Relaxed structures: Fm-3m TiC(100) on P63/mmc Mg(10-11)

8 cells of TiC(100) on 4 of Mg(10-11), with [01-1] along [2-1-1-3]; the film is strained by +0.3% and −1.2% in the plane and +0.4% along its normal. The learned potential PET-MAD placed the film on the substrate, for up to three pairs of terminations. DFT then relaxed up to 6 Å on each side of the interface, with the rest of the substrate held and the rest of the film rigid, and the same atoms of each slab alone.

The interface (48 C, 40 Mg and 48 Ti atoms), relaxed in r2SCAN+rVV10:
136
Lattice="1.5709 5.9012 0 -10.9962 5.9012 0 0 0 36" pbc="T T F"
Mg 0.004 1.499 6.542
Mg -7.851 7.4 6.542
Mg -4.709 7.4 6.542
Mg -1.567 7.4 6.542
Mg -6.28 4.687 6.887
Mg -3.138 4.687 6.887
Mg 0.004 4.687 6.887
Mg -7.851 10.588 6.887
Mg -4.709 2.832 8.925
Mg -1.567 2.832 8.925
Mg -9.421 8.733 8.925
Mg -6.28 8.733 8.925
Mg 0.001 0.087 9.345
Mg -7.853 5.988 9.345
Mg -4.711 5.988 9.345
Mg -1.57 5.988 9.345
Mg -6.284 4.136 11.352
Mg -3.142 4.136 11.352
Mg 0 4.136 11.352
Mg -7.854 10.037 11.352
Mg -1.571 1.394 11.755
Mg -9.425 7.295 11.755
Mg -6.284 7.295 11.755
Mg -3.142 7.295 11.755
Mg -7.956 5.738 13.824
Mg -1.694 5.41 13.92
Mg -9.613 11.007 13.902
Mg -4.813 5.752 13.968
Mg -7.51 8.804 14.024
Mg -2.915 2.606 14.143
Mg -4.417 8.839 14.133
Mg 0.213 2.22 14.183
Mg -0.942 3.688 16.433
Mg -3.91 4.236 16.431
Mg -6.881 4.738 16.427
Mg -9.678 5.841 16.416
Mg -0.055 6.587 16.377
Mg -3.075 7.149 16.385
Mg -6.114 7.668 16.41
Mg -8.998 8.819 16.486
C -0.927 3.527 18.607
C -3.876 4.247 18.607
C -6.822 4.974 18.603
C -9.762 5.733 18.606
C -0.138 6.478 18.587
C -3.088 7.198 18.59
C -6.038 7.926 18.595
C -8.98 8.685 18.631
Ti 0.155 1.686 18.733
Ti -2.793 2.413 18.725
Ti -5.744 3.128 18.731
Ti 0.941 4.64 18.739
Ti -2.006 5.366 18.729
Ti -4.956 6.08 18.729
Ti -7.901 6.826 18.739
Ti -7.117 9.778 18.743
C 0.152 1.675 20.788
C -2.793 2.409 20.783
C -5.74 3.139 20.785
Ti -0.929 3.519 20.842
Ti -3.874 4.25 20.841
C 0.937 4.628 20.789
Ti -6.819 4.984 20.844
C -2.008 5.362 20.784
Ti -9.764 5.732 20.847
C -4.954 6.091 20.786
Ti -0.142 6.472 20.844
C -7.898 6.831 20.79
Ti -3.088 7.201 20.842
Ti -6.033 7.933 20.845
Ti -8.979 8.68 20.846
C -7.113 9.783 20.789
Ti 0.152 1.673 22.982
Ti -2.794 2.409 22.982
Ti -5.739 3.144 22.982
C -0.928 3.517 22.964
C -3.873 4.252 22.964
Ti 0.937 4.623 22.984
C -6.818 4.988 22.965
Ti -2.008 5.359 22.983
C -9.764 5.728 22.966
Ti -4.953 6.094 22.982
C -0.142 6.467 22.964
Ti -7.898 6.834 22.983
C -3.088 7.202 22.963
C -6.034 7.939 22.964
C -8.979 8.679 22.967
Ti -7.113 9.784 22.985
C 0.152 1.67 25.143
C -2.793 2.407 25.143
C -5.739 3.145 25.143
Ti -0.928 3.516 25.134
Ti -3.873 4.254 25.134
C 0.938 4.62 25.143
Ti -6.819 4.992 25.134
C -2.008 5.358 25.143
Ti -9.764 5.729 25.134
C -4.953 6.096 25.143
Ti -0.143 6.467 25.134
C -7.899 6.833 25.143
Ti -3.088 7.204 25.134
Ti -6.033 7.942 25.134
Ti -8.979 8.68 25.134
C -7.113 9.784 25.143
Ti 0.152 1.672 27.283
Ti -2.794 2.41 27.283
Ti -5.739 3.147 27.283
C -0.93 3.514 27.301
C -3.875 4.252 27.301
Ti 0.937 4.623 27.283
C -6.821 4.989 27.301
Ti -2.008 5.36 27.283
C -9.766 5.727 27.301
Ti -4.954 6.098 27.283
C -0.144 6.465 27.301
Ti -7.899 6.836 27.283
C -3.09 7.202 27.301
C -6.035 7.94 27.301
C -8.98 8.678 27.301
Ti -7.114 9.786 27.283
Ti -0.929 3.515 29.378
Ti -3.875 4.253 29.378
Ti -6.82 4.991 29.378
Ti -9.765 5.728 29.378
Ti -0.144 6.466 29.378
Ti -3.089 7.204 29.378
Ti -6.035 7.941 29.378
Ti -8.98 8.679 29.378
C 0.151 1.67 29.48
C -2.795 2.408 29.48
C -5.74 3.146 29.48
C 0.936 4.621 29.48
C -2.009 5.359 29.48
C -4.955 6.096 29.48
C -7.9 6.834 29.48
C -7.114 9.784 29.48

The strained slab of Fm-3m TiC(100) alone (48 C and 48 Ti atoms), relaxed in r2SCAN+rVV10:
96
Lattice="1.5709 5.9012 0 -10.9962 5.9012 0 0 0 24" pbc="T T F"
C -0.924 3.516 6.559
C -3.869 4.254 6.559
C -6.815 4.992 6.559
C -9.76 5.729 6.559
C -0.138 6.467 6.559
C -3.084 7.205 6.559
C -6.029 7.942 6.559
C -8.975 8.68 6.559
Ti 0.156 1.673 6.663
Ti -2.789 2.41 6.663
Ti -5.735 3.148 6.663
Ti 0.942 4.623 6.663
Ti -2.004 5.361 6.663
Ti -4.949 6.098 6.663
Ti -7.895 6.836 6.663
Ti -7.109 9.787 6.663
C 0.156 1.672 8.743
C -2.789 2.41 8.743
C -5.734 3.148 8.743
C 0.942 4.623 8.743
C -2.004 5.361 8.743
C -4.949 6.098 8.743
C -7.894 6.836 8.743
C -7.109 9.787 8.743
Ti -0.924 3.517 8.775
Ti -3.869 4.254 8.775
Ti -6.814 4.992 8.775
Ti -9.76 5.729 8.775
Ti -0.138 6.467 8.775
Ti -3.084 7.205 8.775
Ti -6.029 7.942 8.775
Ti -8.975 8.68 8.775
Ti 0.156 1.672 10.926
Ti -2.789 2.41 10.925
Ti -5.734 3.147 10.926
C -0.923 3.516 10.909
C -3.869 4.254 10.909
Ti 0.942 4.623 10.925
C -6.814 4.992 10.909
Ti -2.003 5.36 10.926
C -9.76 5.729 10.909
Ti -4.949 6.098 10.926
C -0.138 6.467 10.909
Ti -7.894 6.836 10.925
C -3.083 7.205 10.909
C -6.029 7.942 10.909
C -8.974 8.68 10.909
Ti -7.109 9.786 10.926
C 0.157 1.671 13.089
C -2.789 2.408 13.089
C -5.734 3.146 13.089
Ti -0.923 3.517 13.081
Ti -3.869 4.255 13.081
C 0.942 4.621 13.089
Ti -6.814 4.993 13.081
C -2.003 5.359 13.089
Ti -9.759 5.73 13.081
C -4.949 6.097 13.089
Ti -0.138 6.468 13.081
C -7.894 6.834 13.089
Ti -3.083 7.206 13.081
Ti -6.029 7.943 13.081
Ti -8.974 8.681 13.081
C -7.109 9.785 13.089
Ti 0.156 1.673 15.23
Ti -2.789 2.411 15.23
Ti -5.734 3.148 15.23
C -0.925 3.515 15.248
C -3.87 4.253 15.248
Ti 0.942 4.624 15.23
C -6.816 4.99 15.248
Ti -2.004 5.361 15.23
C -9.761 5.728 15.248
Ti -4.949 6.099 15.23
C -0.14 6.466 15.248
Ti -7.894 6.837 15.23
C -3.085 7.203 15.248
C -6.03 7.941 15.248
C -8.976 8.679 15.248
Ti -7.109 9.787 15.23
Ti -0.925 3.516 17.325
Ti -3.87 4.254 17.325
Ti -6.815 4.992 17.325
Ti -9.761 5.729 17.325
Ti -0.139 6.467 17.325
Ti -3.084 7.205 17.325
Ti -6.03 7.942 17.325
Ti -8.975 8.68 17.325
C 0.156 1.672 17.427
C -2.79 2.409 17.427
C -5.735 3.147 17.427
C 0.941 4.622 17.427
C -2.004 5.36 17.427
C -4.95 6.097 17.427
C -7.895 6.835 17.427
C -7.11 9.786 17.427
